Relaxed surfaces of V2AlC (P63/mmc)

Miller indices refer to the conventional cell with roughly a = 2.9 Å, c = 13.1 Å. A slab's termination, or an adsorbate's site, needn't be the most stable one. Unless it was free, the lattice is the bulk crystal's, which may come from another functional.

A (10-10) slab (6 Al, 6 C and 12 V atoms), relaxed in r2SCAN:
24
Lattice="2.8853 0 0 0 13.1165 0 0 0 22.889" pbc="T T F"
Al 1.443 3.279 7.462
V 0 1.148 8.323
V 0 5.41 8.323
C 1.443 6.657 8.831
C 1.443 13.018 8.831
V 0 7.63 9.795
V 0 12.044 9.795
Al 0 3.279 9.924
Al 1.443 9.837 10.524
V 1.443 1.12 10.605
V 1.443 5.438 10.605
C 0 0 11.445
C 0 6.558 11.445
V 1.443 7.678 12.284
V 1.443 11.997 12.284
Al 1.443 3.279 12.365
Al 0 9.837 12.965
V 0 1.072 13.094
V 0 5.486 13.094
C 1.443 0.098 14.058
C 1.443 6.46 14.058
V 0 7.706 14.566
V 0 11.969 14.566
Al 1.443 9.837 15.427

A (10-10) slab with H added as an adsorbate (12 Al, 12 C, 1 H and 24 V atoms), relaxed in r2SCAN with the first 26 atoms held:
49
Lattice="5.7705 0 0 0 13.1165 0 0 0 22.889" pbc="T T F"
Al 1.443 3.279 6.212
Al 4.328 3.279 6.212
V 0 1.148 7.073
V 2.885 1.148 7.073
V 0 5.41 7.073
V 2.885 5.41 7.073
C 1.443 6.657 7.581
C 4.328 6.657 7.581
C 1.443 13.018 7.581
C 4.328 13.018 7.581
V 0 7.63 8.545
V 2.885 7.63 8.545
V 0 12.044 8.545
V 2.885 12.044 8.545
Al 0 3.279 8.674
Al 2.885 3.279 8.674
Al 1.443 9.837 9.274
Al 4.328 9.837 9.274
V 1.443 1.12 9.355
V 4.328 1.12 9.355
V 1.443 5.438 9.355
V 4.328 5.438 9.355
C 0 0 10.195
C 2.885 0 10.195
C 0 6.558 10.195
C 2.885 6.558 10.195
V 1.443 7.676 11.03
V 4.328 7.681 11.036
V 1.443 11.993 11.031
V 4.328 11.993 11.035
Al 1.443 3.282 11.119
Al 4.328 3.278 11.116
Al 0.002 9.829 11.709
Al 2.884 9.829 11.709
V 0.003 1.075 11.839
V 2.883 1.075 11.839
V 2.892 5.49 11.842
V 5.763 5.49 11.842
C 1.443 0.095 12.805
C 4.328 0.105 12.805
C 1.442 6.44 12.785
C 4.327 6.479 12.806
V 2.868 7.696 13.35
V 2.897 11.975 13.317
V 5.758 11.975 13.317
V 0.016 7.696 13.35
Al 1.442 9.953 14.141
Al 4.328 9.846 14.188
H 1.442 8.22 14.511

A (10-10) slab with H added as an adsorbate (12 Al, 12 C, 1 H and 24 V atoms), relaxed in r2SCAN with the first 26 atoms held:
49
Lattice="5.7705 0 0 0 13.1165 0 0 0 22.889" pbc="T T F"
Al 1.443 3.279 6.212
Al 4.328 3.279 6.212
V 0 1.148 7.073
V 2.885 1.148 7.073
V 0 5.41 7.073
V 2.885 5.41 7.073
C 1.443 6.657 7.581
C 4.328 6.657 7.581
C 1.443 13.018 7.581
C 4.328 13.018 7.581
V 0 7.63 8.545
V 2.885 7.63 8.545
V 0 12.044 8.545
V 2.885 12.044 8.545
Al 0 3.279 8.674
Al 2.885 3.279 8.674
Al 1.443 9.837 9.274
Al 4.328 9.837 9.274
V 1.443 1.12 9.355
V 4.328 1.12 9.355
V 1.443 5.438 9.355
V 4.328 5.438 9.355
C 0 0 10.195
C 2.885 0 10.195
C 0 6.558 10.195
C 2.885 6.558 10.195
V 1.447 7.676 11.031
V 4.324 7.676 11.031
V 1.439 11.992 11.035
V 4.332 11.992 11.035
Al 1.442 3.284 11.119
Al 4.329 3.284 11.119
Al 0 9.819 11.737
Al 2.885 9.849 11.677
V 0 1.075 11.841
V 2.885 1.07 11.841
V 2.885 5.491 11.848
V 0 5.506 11.851
C 1.445 0.096 12.807
C 4.325 0.096 12.807
C 1.437 6.487 12.804
C 4.333 6.487 12.804
V 2.885 7.751 13.257
V 0 11.97 13.302
V 2.885 11.961 13.32
V 0 7.717 13.426
Al 1.421 9.835 14.151
Al 4.349 9.835 14.151
H 0 8.672 14.93

A (10-10) slab (12 Al, 12 C and 24 V atoms), relaxed in HSE06+D4 with the first 26 atoms held:
48
Lattice="5.7705 0 0 0 13.1165 0 0 0 22.889" pbc="T T F"
Al 1.443 3.279 6.212
Al 4.328 3.279 6.212
V 0 1.148 7.073
V 2.885 1.148 7.073
V 0 5.41 7.073
V 2.885 5.41 7.073
C 1.443 6.657 7.581
C 4.328 6.657 7.581
C 1.443 13.018 7.581
C 4.328 13.018 7.581
V 0 7.63 8.545
V 2.885 7.63 8.545
V 0 12.044 8.545
V 2.885 12.044 8.545
Al 0 3.279 8.674
Al 2.885 3.279 8.674
Al 1.443 9.837 9.274
Al 4.328 9.837 9.274
V 1.443 1.12 9.355
V 4.328 1.12 9.355
V 1.443 5.438 9.355
V 4.328 5.438 9.355
C 0 0 10.195
C 2.885 0 10.195
C 0 6.558 10.195
C 2.885 6.558 10.195
V 1.443 7.681 11.028
V 4.328 7.681 11.028
V 1.443 11.994 11.028
V 4.328 11.994 11.028
Al 1.443 3.279 11.093
Al 4.328 3.279 11.093
Al 0 9.837 11.614
Al 2.885 9.837 11.614
V 0 1.089 11.789
V 2.885 1.089 11.789
V 0 5.469 11.789
V 2.885 5.469 11.789
C 1.443 0.134 12.735
C 4.328 0.134 12.735
C 1.443 6.425 12.735
C 4.328 6.425 12.735
V 0 7.685 13.183
V 2.885 7.685 13.183
V 0 11.989 13.183
V 2.885 11.989 13.183
Al 1.443 9.837 14.008
Al 4.328 9.837 14.008

A (10-10) slab with H added as an adsorbate (12 Al, 12 C, 1 H and 24 V atoms), relaxed in HSE06+D4 with the first 26 atoms held:
49
Lattice="5.7705 0 0 0 13.1165 0 0 0 22.889" pbc="T T F"
Al 1.443 3.279 6.212
Al 4.328 3.279 6.212
V 0 1.148 7.073
V 2.885 1.148 7.073
V 0 5.41 7.073
V 2.885 5.41 7.073
C 1.443 6.657 7.581
C 4.328 6.657 7.581
C 1.443 13.018 7.581
C 4.328 13.018 7.581
V 0 7.63 8.545
V 2.885 7.63 8.545
V 0 12.044 8.545
V 2.885 12.044 8.545
Al 0 3.279 8.674
Al 2.885 3.279 8.674
Al 1.443 9.837 9.274
Al 4.328 9.837 9.274
V 1.443 1.12 9.355
V 4.328 1.12 9.355
V 1.443 5.438 9.355
V 4.328 5.438 9.355
C 0 0 10.195
C 2.885 0 10.195
C 0 6.558 10.195
C 2.885 6.558 10.195
V 1.443 7.654 11.019
V 4.328 7.672 10.995
V 1.443 11.989 11.028
V 4.328 11.993 11.036
Al 1.443 3.292 11.102
Al 4.328 3.286 11.104
Al 0.001 9.817 11.618
Al 2.885 9.817 11.618
V 0.003 1.094 11.783
V 2.883 1.094 11.784
V 2.896 5.496 11.811
V 5.759 5.496 11.811
C 1.443 0.136 12.733
C 4.328 0.145 12.733
C 1.442 6.418 12.739
C 4.327 6.5 12.736
V 2.898 12 13.184
V 5.758 12 13.184
V 0.039 7.686 13.28
V 2.844 7.687 13.28
Al 4.328 9.844 14.049
Al 1.442 9.959 13.981
H 1.442 8.217 14.469

A (10-10) slab with H added as an adsorbate (12 Al, 12 C, 1 H and 24 V atoms), relaxed in HSE06+D4 with the first 26 atoms held:
49
Lattice="5.7705 0 0 0 13.1165 0 0 0 22.889" pbc="T T F"
Al 1.443 3.279 6.212
Al 4.328 3.279 6.212
V 0 1.148 7.073
V 2.885 1.148 7.073
V 0 5.41 7.073
V 2.885 5.41 7.073
C 1.443 6.657 7.581
C 4.328 6.657 7.581
C 1.443 13.018 7.581
C 4.328 13.018 7.581
V 0 7.63 8.545
V 2.885 7.63 8.545
V 0 12.044 8.545
V 2.885 12.044 8.545
Al 0 3.279 8.674
Al 2.885 3.279 8.674
Al 1.443 9.837 9.274
Al 4.328 9.837 9.274
V 1.443 1.12 9.355
V 4.328 1.12 9.355
V 1.443 5.438 9.355
V 4.328 5.438 9.355
C 0 0 10.195
C 2.885 0 10.195
C 0 6.558 10.195
C 2.885 6.558 10.195
V 1.453 7.669 11.004
V 4.318 7.669 11.004
V 1.439 11.992 11.028
V 4.331 11.992 11.028
Al 1.443 3.29 11.102
Al 4.328 3.29 11.102
Al 2.885 9.844 11.591
Al 0 9.811 11.654
V 0 1.089 11.793
V 2.885 1.088 11.788
V 0 5.514 11.812
V 2.885 5.488 11.811
C 1.444 0.126 12.734
C 4.326 0.126 12.734
C 1.432 6.479 12.734
C 4.338 6.479 12.734
V 2.885 7.755 13.135
V 0 11.985 13.176
V 2.885 11.981 13.188
V 0 7.715 13.357
Al 1.419 9.835 14.019
Al 4.352 9.835 14.019
H 0 8.646 14.852
